Relaxed surfaces of Ti5Sb3Cu (P63/mcm)

Miller indices refer to the conventional cell with roughly a = 8.1 Å, c = 5.5 Å. A slab's termination, or an adsorbate's site, needn't be the most stable one. Unless it was free, the lattice is the bulk crystal's, which may come from another functional.

A (0001) slab (8 Cu, 24 Sb and 40 Ti atoms), relaxed in r2SCAN:
72
Lattice="8.1454 0 0 0 14.1083 0 0 0 25.6524" pbc="T T F"
Ti 4.063 2.363 7.619
Cu 4.067 7.052 7.619
Ti 0.011 9.395 7.614
Sb 1.492 2.753 8.446
Sb 1.629 11.431 8.443
Sb 4.976 14.035 8.441
Sb 5.736 4.341 8.471
Sb 0.931 6.973 8.474
Sb 5.602 9.848 8.466
Ti 2.142 0.055 8.935
Ti 7.02 1.811 8.941
Ti 3.053 5.108 8.914
Ti 6.253 7.125 8.919
Ti 2.93 8.926 8.914
Ti 7.116 12.247 8.942
Ti 0.006 4.699 10.012
Ti 4.067 11.76 10.007
Ti 4.069 2.347 10.108
Ti 0.005 9.41 10.111
Cu 0.01 0.002 10.156
Cu 4.062 7.053 10.172
Ti 5.934 0.012 11.398
Ti 1.112 1.909 11.417
Ti 5.172 5.141 11.402
Ti 1.866 7.063 11.417
Ti 5.19 8.961 11.396
Ti 1.092 12.185 11.41
Sb 6.602 2.722 11.497
Sb 2.493 4.357 11.489
Sb 7.201 7.032 11.493
Sb 2.533 9.772 11.49
Sb 6.557 11.415 11.498
Sb 3.125 14.081 11.493
Ti 4.071 2.349 12.816
Ti 0.002 4.706 12.836
Ti 0.002 9.408 12.814
Ti 4.071 11.754 12.839
Cu 8.141 14.106 12.782
Cu 4.077 7.056 12.87
Sb 5.017 0.022 14.159
Sb 1.58 2.697 14.163
Sb 5.616 4.333 14.155
Ti 2.96 5.145 14.236
Sb 0.947 7.081 14.16
Ti 2.981 8.978 14.242
Sb 5.661 9.747 14.154
Sb 1.539 11.39 14.162
Ti 2.206 14.099 14.236
Ti 7.046 1.913 14.251
Ti 6.285 7.042 14.254
Ti 7.028 12.202 14.256
Cu 0.011 0.001 15.481
Ti 0.004 4.708 15.544
Cu 4.063 7.052 15.496
Ti 4.068 11.752 15.541
Ti 4.067 2.355 15.64
Ti 0.005 9.402 15.646
Ti 1.02 1.947 16.739
Ti 5.199 5.243 16.711
Ti 1.931 6.999 16.718
Ti 5.102 8.915 16.711
Ti 1.142 12.237 16.738
Ti 5.965 14.037 16.734
Sb 3.141 0.081 17.179
Sb 6.482 2.713 17.182
Sb 2.581 4.301 17.206
Sb 7.242 7.127 17.211
Sb 2.443 9.731 17.209
Sb 6.616 11.315 17.186
Cu 0.006 0.002 18.034
Ti 0.01 4.691 18.034
Ti 4.062 11.767 18.038

A (10-10) slab (4 Cu, 12 Sb and 20 Ti atoms), relaxed in r2SCAN:
36
Lattice="5.4762 0 0 0 8.1454 0 0 0 27.1573" pbc="T T F"
Sb 1.369 2.387 7.199
Sb 4.107 5.758 7.199
Ti 0 0 7.878
Ti 2.738 0 7.878
Ti 4.107 2.99 8.135
Ti 1.369 5.156 8.135
Ti 1.369 1.89 10.032
Cu 0 4.073 9.986
Cu 2.738 4.073 9.986
Ti 4.107 6.256 10.032
Sb 4.107 0.995 10.096
Sb 1.369 7.15 10.096
Ti 4.107 3.026 11.94
Ti 1.369 5.12 11.94
Ti 0 0 12.423
Ti 2.738 0 12.423
Sb 1.369 2.493 12.755
Sb 4.107 5.653 12.755
Sb 4.107 1.58 14.403
Sb 1.369 6.565 14.403
Ti 0 4.073 14.734
Ti 2.738 4.073 14.734
Ti 1.369 1.047 15.218
Ti 4.107 7.098 15.218
Ti 4.107 2.183 17.125
Sb 1.369 3.078 17.061
Sb 4.107 5.068 17.061
Ti 1.369 5.962 17.125
Cu 0 0 17.172
Cu 2.738 0 17.172
Ti 1.369 1.083 19.022
Ti 4.107 7.062 19.022
Ti 0 4.073 19.279
Ti 2.738 4.073 19.279
Sb 4.107 1.685 19.958
Sb 1.369 6.46 19.958

A (11-22) slab (10 Cu, 30 Sb and 50 Ti atoms), relaxed in r2SCAN with the first 24 atoms held:
90
Lattice="9.8151 0 0 0 14.1083 0 0 0 24.9979" pbc="T T F"
Ti 1.342 5.17 10.756
Sb 6.138 7.054 10.831
Ti 1.342 8.939 10.756
Sb 9.463 0 11.895
Ti 4.444 1.884 11.97
Ti 4.444 12.224 11.97
Sb 8.96 4.353 12.233
Sb 8.96 9.756 12.233
Ti 3.773 7.054 12.421
Cu 6.111 0 12.499
Ti 1.203 2.351 12.499
Ti 6.111 4.703 12.499
Cu 1.203 7.054 12.499
Ti 6.111 9.406 12.499
Ti 1.203 11.757 12.499
Ti 8.449 7.054 12.577
Sb 3.261 4.353 12.765
Sb 3.261 9.756 12.765
Ti 7.777 1.884 13.028
Ti 7.777 12.224 13.028
Sb 2.758 0 13.103
Ti 1.064 5.17 14.242
Sb 6.083 7.054 14.167
Ti 1.064 8.939 14.242
Sb 6.116 0 7.337
Sb 5.8 4.444 7.497
Sb 5.8 9.665 7.497
Cu 3.478 0 7.797
Ti 1.57 1.764 7.763
Ti 1.57 12.344 7.763
Sb 0.165 4.283 7.907
Cu 7.96 7.054 7.91
Sb 0.165 9.826 7.907
Ti 7.77 2.345 8.035
Ti 7.77 11.764 8.035
Ti 3.02 4.588 8.102
Ti 3.02 9.52 8.102
Ti 0.69 7.054 8.224
Ti 5.398 7.054 8.212
Sb 9.376 0 8.315
Ti 4.677 2.095 8.632
Ti 4.677 12.013 8.632
Sb 3.026 7.054 9.537
Ti 7.854 5.161 9.576
Ti 7.854 8.947 9.576
Ti 1.982 0 10.104
Ti 7.174 0 10.122
Sb 2.509 2.734 10.108
Sb 2.509 11.374 10.108
Cu 4.626 0 10.195
Ti 9.473 2.324 10.158
Ti 4.58 4.722 10.223
Ti 4.58 9.386 10.223
Ti 9.473 11.784 10.158
Cu 9.466 7.054 10.336
Sb 6.654 2.726 10.525
Sb 6.654 11.382 10.525
Sb 5.567 2.726 14.472
Sb 5.567 11.382 14.472
Cu 2.755 7.054 14.662
Cu 7.595 0 14.802
Ti 2.749 2.324 14.84
Ti 7.641 4.722 14.775
Ti 7.641 9.386 14.775
Ti 2.749 11.784 14.84
Ti 0.424 0 14.894
Ti 5.047 0 14.876
Sb 9.712 2.734 14.89
Sb 9.712 11.374 14.89
Ti 4.367 5.161 15.422
Ti 4.367 8.947 15.422
Sb 9.195 7.054 15.46
Ti 7.544 2.095 16.365
Ti 7.544 12.013 16.365
Sb 2.846 0 16.683
Ti 1.716 7.054 16.774
Ti 6.823 7.054 16.786
Ti 9.201 4.588 16.896
Ti 9.201 9.52 16.896
Ti 4.451 2.345 16.963
Ti 4.451 11.764 16.963
Sb 2.241 4.283 17.091
Cu 4.261 7.054 17.088
Sb 2.241 9.826 17.091
Cu 8.744 0 17.201
Ti 0.836 1.764 17.235
Ti 0.836 12.344 17.235
Sb 6.422 4.444 17.501
Sb 6.422 9.665 17.501
Sb 6.105 0 17.66

A (10-12) slab (10 Cu, 30 Sb and 50 Ti atoms), relaxed in r2SCAN:
90
Lattice="8.1454 0 0 0 15.1338 0 0 0 27.4627" pbc="T T F"
Cu 8.068 0.969 7.427
Sb 6.66 3.969 7.442
Sb 5.517 11.489 7.434
Sb 3.28 1.408 8.236
Sb 0.817 8.964 8.241
Ti 0.989 3.045 8.332
Ti 8.033 6.285 8.329
Ti 4.203 13.86 8.328
Ti 3.097 10.567 8.362
Ti 6.06 1.626 8.82
Ti 6.148 9.193 8.817
Ti 4.221 4.018 9.045
Ti 7.954 11.568 9.04
Ti 1.149 0.015 9.423
Sb 5.507 6.58 9.434
Ti 2.953 7.614 9.431
Sb 6.699 14.132 9.463
Sb 1.728 5.122 10
Sb 2.351 12.66 9.988
Cu 8.106 2.082 10.244
Cu 4.135 9.642 10.266
Ti 7.128 4.383 10.38
Ti 5.097 11.941 10.385
Ti 8.115 7.391 10.714
Ti 4.105 14.965 10.712
Ti 2.286 2.539 11.049
Ti 1.795 10.085 11.062
Sb 5.104 2.529 11.234
Sb 7.121 10.081 11.236
Ti 4.096 5.201 11.593
Ti 8.135 12.763 11.587
Ti 7.026 0.636 11.917
Ti 5.191 8.2 11.944
Sb 1.574 0.045 12.199
Sb 2.499 7.593 12.209
Cu 0.052 2.98 12.532
Cu 4.024 10.55 12.531
Sb 6.627 5.96 12.713
Sb 5.6 13.528 12.703
Ti 1.139 5.227 12.948
Ti 2.939 12.806 12.942
Ti 4.112 0.786 13.305
Ti 8.113 8.353 13.313
Sb 3.117 3.468 13.731
Ti 5.979 3.468 13.731
Sb 0.966 11.035 13.731
Ti 6.245 11.035 13.731
Ti 8.113 13.717 14.149
Ti 4.112 6.149 14.158
Ti 1.139 1.708 14.514
Ti 2.939 9.263 14.521
Sb 6.627 0.975 14.749
Sb 5.6 8.542 14.759
Cu 0.052 3.955 14.931
Cu 4.024 11.519 14.932
Sb 1.574 6.891 15.263
Sb 2.499 14.477 15.254
Ti 7.026 6.299 15.546
Ti 5.191 13.869 15.519
Ti 4.096 1.735 15.869
Ti 8.135 9.306 15.876
Sb 5.104 4.406 16.228
Sb 7.121 11.988 16.226
Ti 2.286 4.397 16.414
Ti 1.795 11.985 16.401
Ti 8.115 14.678 16.749
Ti 4.105 7.105 16.751
Ti 7.128 2.552 17.083
Ti 5.097 10.128 17.078
Cu 8.106 4.854 17.219
Cu 4.135 12.427 17.197
Sb 1.728 1.813 17.463
Sb 2.351 9.409 17.475
Sb 5.507 0.355 18.029
Ti 1.149 6.921 18.04
Sb 6.699 7.937 18
Ti 2.953 14.456 18.032
Ti 4.221 2.918 18.418
Ti 7.954 10.501 18.423
Ti 6.06 5.31 18.643
Ti 6.148 12.876 18.645
Ti 8.033 0.65 19.134
Ti 0.989 3.891 19.13
Ti 4.203 8.209 19.134
Ti 3.097 11.502 19.101
Sb 3.28 5.528 19.226
Sb 0.817 13.105 19.221
Sb 6.66 2.966 20.021
Cu 8.068 5.967 20.036
Sb 5.517 10.581 20.028

A (21-32) slab (12 Cu, 36 Sb and 60 Ti atoms), relaxed in r2SCAN:
108
Lattice="9.8151 0 0 3.7044 16.7826 0 0 0 25.5922" pbc="T T F"
Sb 9.046 0.011 7.346
Sb 2.117 3.318 7.343
Ti 1.966 0.538 7.571
Sb 4.856 0.411 7.677
Cu 4.981 3.22 7.737
Ti 3.986 8.925 7.667
Ti 6.708 9.847 7.809
Sb 6.015 7.042 7.857
Cu 6.879 12.399 7.923
Ti 3.679 5.522 7.956
Ti 4.514 11.722 8.086
Sb 1.654 7.423 8.259
Ti 9.314 12.374 8.267
Sb 8.629 4.047 8.351
Ti 7.447 14.746 8.627
Ti 7.047 1.86 8.662
Ti 8.678 6.915 8.719
Ti 10.507 15.367 8.671
Sb 9.172 9.747 9.024
Sb 11.996 12.958 9.112
Ti 0.43 1.82 9.281
Ti 2.242 10.107 9.338
Ti 3.872 15.221 9.524
Ti 3.546 2.429 9.585
Ti 6.246 4.946 9.712
Ti 1.186 4.961 9.7
Cu 5.545 13.417 9.79
Sb 5.036 9.939 9.952
Ti 3.715 7.48 10.227
Sb 6.122 16.678 10.212
Cu 3.716 5.006 10.265
Ti 7.26 11.556 10.449
Ti 7.121 8.129 10.498
Sb 8.129 0.227 10.601
Sb 8.992 13.753 10.568
Ti 9 16.583 10.6
Ti 10.354 8.022 10.986
Ti 8.633 2.982 11.134
Ti 10.491 11.375 11.142
Sb 5.775 2.58 11.154
Sb 8.625 5.829 11.293
Ti 3.85 12.052 11.343
Sb 1.625 2.849 11.622
Ti 11.392 14.522 11.707
Cu 2.113 6.158 11.833
Ti 6.666 14.574 11.943
Cu 4.097 14.513 11.99
Sb 2.665 9.491 12.095
Sb 5.467 6.441 12.225
Ti 0.487 0.302 12.287
Sb 8.46 9.79 12.428
Ti 3.716 0.971 12.485
Ti 3.818 4.212 12.542
Ti 5.59 9.333 12.521
Ti 6.971 0.934 13.051
Ti 7.072 4.174 13.107
Ti 8.903 12.595 13.071
Sb 6.033 12.139 13.164
Ti 10.302 4.844 13.305
Sb 9.027 15.487 13.367
Sb 11.828 12.438 13.498
Ti 7.827 7.354 13.649
Cu 10.396 7.415 13.602
Cu 12.38 15.771 13.759
Ti 3.101 7.406 13.886
Sb 9.163 2.297 13.97
Ti 10.643 9.877 14.249
Sb 5.868 16.1 14.299
Sb 5.013 2.566 14.438
Ti 2.155 2.164 14.459
Ti 4.002 10.554 14.45
Ti 4.14 13.906 14.606
Sb 2.66 4.919 14.991
Ti 5.493 5.345 14.993
Sb 5.502 8.176 15.025
Ti 7.233 10.372 15.143
Ti 7.372 13.8 15.095
Cu 7.073 0.14 15.327
Sb 8.372 5.25 15.38
Ti 10.778 14.449 15.365
Sb 9.457 11.989 15.64
Cu 8.948 8.512 15.802
Ti 4.543 0.2 15.88
Ti 9.603 0.185 15.892
Ti 7.243 2.717 16.008
Ti 10.622 6.708 16.069
Ti 10.359 3.326 16.311
Ti 12.251 11.822 16.255
Sb 2.497 8.97 16.48
Sb 5.321 12.182 16.568
Ti 3.742 3.286 16.93
Ti 3.986 6.562 16.921
Ti 5.815 15.014 16.874
Ti 7.046 7.182 16.965
Sb 2.16 1.099 17.241
Ti 5.179 9.554 17.325
Sb 12.839 14.505 17.333
Ti 9.979 10.207 17.506
Ti 10.814 16.407 17.637
Cu 7.614 9.529 17.67
Sb 8.478 14.887 17.736
Ti 7.785 12.081 17.783
Cu 5.808 1.926 17.856
Sb 5.932 4.734 17.915
Ti 10.507 13.003 17.926
Ti 8.823 4.607 18.021
Sb 8.671 1.827 18.249
Sb 1.743 5.135 18.247

A (10-11) slab (12 Cu, 36 Sb and 60 Ti atoms), relaxed in r2SCAN:
108
Lattice="9.8151 0 0 3.0554 14.8222 0 0 0 27.8254" pbc="T T F"
Cu 4.579 2.526 7.614
Ti 2.179 1.917 7.82
Sb 5.364 14.06 7.848
Ti 6.981 1.802 7.855
Sb 8.826 6.826 7.973
Sb 9.641 13.961 8.13
Ti 6.064 7.16 8.344
Ti 12.446 14.592 8.346
Sb 3.14 7.152 8.375
Sb 9.471 2.636 8.584
Ti 4.333 4.682 8.73
Sb 5.917 9.95 8.842
Ti 1.213 5.038 8.918
Cu 3.149 9.842 8.929
Ti 11.185 11.684 8.891
Ti 7.458 12.385 8.928
Ti 4.494 0.632 9.414
Cu 5.99 3.017 9.644
Ti 7.83 4.722 9.589
Ti 4.257 12.135 9.629
Ti 10.828 8.249 9.706
Sb 9.099 10.327 9.948
Sb 2.848 2.945 10.246
Ti 1.203 0.587 10.28
Ti 7.773 1.161 10.447
Ti 7.547 7.948 10.359
Sb 5.597 5.946 10.787
Ti 4.421 8.556 10.794
Sb 11.999 13.461 10.804
Ti 2.714 5.728 11.028
Ti 9.15 13.082 10.953
Sb 9.684 6.15 11.207
Sb 6.302 13.547 11.16
Ti 10.151 3.46 11.475
Ti 6.836 10.837 11.613
Ti 11.557 10.849 11.583
Cu 7.606 3.417 11.756
Cu 4.33 10.948 11.892
Ti 5.035 3.494 11.99
Sb 5.606 0.808 12.249
Sb 2.185 8.231 12.337
Ti 9.151 8.656 12.412
Ti 2.727 1.223 12.508
Sb 9.654 1.079 12.811
Ti 4.114 13.3 12.811
Ti 7.484 5.764 12.884
Sb 6.341 8.394 12.871
Ti 4.238 6.408 13.219
Sb 9.197 11.37 13.21
Ti 10.661 13.832 13.223
Sb 2.627 4.009 13.394
Ti 7.525 13.521 13.791
Cu 9.17 4.133 13.873
Ti 10.814 6.184 13.855
Ti 7.427 2.25 14.034
Ti 4.138 9.588 13.97
Cu 5.782 11.638 13.952
Sb 2.511 11.763 14.431
Ti 4.291 1.939 14.603
Sb 5.755 4.401 14.616
Ti 10.715 9.364 14.607
Ti 7.469 10.008 14.941
Ti 1.023 2.472 15.014
Sb 8.612 7.378 14.954
Sb 5.298 14.692 15.014
Ti 12.225 14.549 15.317
Ti 5.802 7.115 15.414
Sb 2.952 7.541 15.489
Sb 6.291 0.141 15.576
Ti 9.917 12.277 15.836
Cu 10.622 4.823 15.934
Cu 7.347 12.354 16.069
Ti 3.395 4.922 16.243
Ti 8.117 4.934 16.212
Ti 4.801 12.311 16.35
Sb 5.268 9.621 16.618
Sb 8.65 2.225 16.666
Ti 2.423 10.043 16.798
Ti 5.802 2.69 16.873
Sb 2.953 2.31 17.021
Ti 10.531 7.216 17.032
Sb 9.355 9.825 17.038
Ti 7.179 14.61 17.378
Ti 0.878 0.362 17.546
Ti 7.406 7.823 17.466
Sb 12.104 12.827 17.58
Sb 5.853 5.445 17.877
Ti 4.125 7.522 18.12
Ti 0.88 3.637 18.197
Ti 7.122 11.049 18.236
Cu 8.962 12.754 18.181
Ti 7.403 0.318 18.412
Ti 7.495 3.386 18.897
Ti 3.767 4.087 18.935
Cu 1.988 5.93 18.896
Ti 3.924 10.734 18.907
Sb 9.036 5.821 18.983
Ti 10.62 11.09 19.096
Sb 5.481 13.136 19.241
Ti 2.506 1.179 19.479
Sb 1.997 8.619 19.451
Ti 8.888 8.612 19.481
Sb 5.311 1.81 19.696
Sb 6.126 8.946 19.853
Sb 9.588 1.711 19.978
Ti 2.958 13.854 20.005
Ti 7.971 13.969 19.971
Cu 10.373 13.245 20.211

A (11-21) slab (8 Cu, 24 Sb and 40 Ti atoms), relaxed in r2SCAN with the first 26 atoms held:
72
Lattice="9.8151 0 0 -0.3245 9.8097 0 0 0 27.3896" pbc="T T F"
Ti 5.972 6.172 11.599
Ti 9.352 2.231 12.248
Ti 1.921 9.42 12.248
Ti 6.111 2.934 12.304
Ti 2.731 6.204 12.304
Cu 9.166 9.474 12.304
Ti 9.305 6.908 12.36
Ti 6.596 9.528 12.36
Ti 2.87 2.966 13.009
Sb 4.556 0.824 13.504
Sb 0.673 4.581 13.504
Cu 1.203 1.244 13.938
Ti 7.638 4.514 13.938
Sb 4.789 4.95 13.886
Ti 4.258 7.783 13.938
Sb 7.108 7.347 13.99
Sb 7.666 1.664 14.373
Sb 1.409 7.716 14.373
Ti 9.027 9.331 14.867
Ti 5.3 2.769 15.516
Ti 2.592 5.389 15.516
Ti 2.87 0.256 15.628
Cu 2.731 2.823 15.572
Ti 0.161 2.877 15.628
Ti 9.166 6.093 15.572
Ti 5.786 9.362 15.572
Sb 1.023 1.058 7.299
Sb 7.823 8.086 7.362
Cu 4.682 4.84 7.517
Ti 8.007 1.009 7.612
Ti 0.743 8.036 7.612
Sb 5.121 1.47 7.718
Sb 1.3 5.167 7.718
Ti 2.939 3.038 8.406
Cu 6.229 6.439 8.708
Ti 9.5 3.046 9.009
Ti 2.73 9.596 9.009
Ti 8.852 6.191 9.109
Ti 5.895 9.052 9.109
Ti 6.27 3.773 9.169
Ti 3.564 6.392 9.169
Ti 9.271 9.582 9.64
Sb 7.467 1.449 10.282
Sb 1.201 7.511 10.282
Ti 4.562 1.365 10.64
Sb 1.704 1.761 10.591
Ti 1.213 4.605 10.64
Cu 7.614 7.87 10.644
Sb 4.055 4.192 10.75
Sb 8.183 4.544 11.126
Sb 4.271 8.328 11.126
Ti 5.915 6.114 16.347
Sb 7.62 3.985 16.697
Sb 3.731 7.748 16.697
Sb 7.821 8.084 17.07
Ti 7.644 1.138 17.207
Ti 0.884 7.678 17.207
Sb 0.69 0.713 17.382
Cu 4.221 4.363 17.434
Sb 4.82 1.06 17.753
Sb 0.9 4.852 17.753
Ti 2.55 2.636 17.934
Ti 9.069 2.748 18.725
Ti 8.231 5.935 18.708
Ti 5.659 8.423 18.708
Ti 2.446 9.154 18.725
Ti 6.175 3.335 18.858
Cu 5.651 5.841 18.911
Ti 3.129 6.282 18.858
Ti 8.833 9.13 19.355
Sb 7.299 1.098 20.17
Sb 0.856 7.331 20.17
